Relaxed structures from a DFT study of a free-standing (0001) film of 6 cation layers cut from wurtzite (P63mc) AlN; bare

They can include metastable forms, forms that only their symmetry keeps from distorting, and reference structures, such as a clean host or a free molecule. Many lattices were held, and may come from another functional. Learned potentials proposed many of the starting structures, and made any amorphous part.

A film (6 Al and 6 N atoms), relaxed in r2SCAN+rVV10:
12
Lattice="3.1017 0 0 1.5508 2.6861 0 0 0 26.6" pbc="T T F"
N 1.545 0.894 7.014
Al 3.095 1.789 7.315
N 3.095 1.789 9.306
Al 1.544 0.894 9.756
N 1.544 0.894 11.716
Al 3.095 1.789 12.206
N 3.095 1.789 14.161
Al 1.544 0.893 14.651
N 1.544 0.893 16.605
Al 3.095 1.789 17.096
N 3.095 1.788 19.068
Al 1.544 0.893 19.586

A film (6 Al and 6 N atoms), relaxed in r2SCAN+rVV10:
12
Lattice="3.1017 0 0 1.5508 2.6861 0 0 0 25" pbc="T T F"
N 1.555 0.89 6.994
Al 3.106 1.785 7.09
Al 1.555 0.89 9.207
N 3.106 1.785 9.221
N 1.555 0.89 11.405
Al 3.106 1.785 11.408
Al 1.555 0.89 13.593
N 3.106 1.785 13.595
N 1.555 0.89 15.779
Al 3.106 1.785 15.795
Al 1.555 0.89 17.911
N 3.106 1.785 18.006
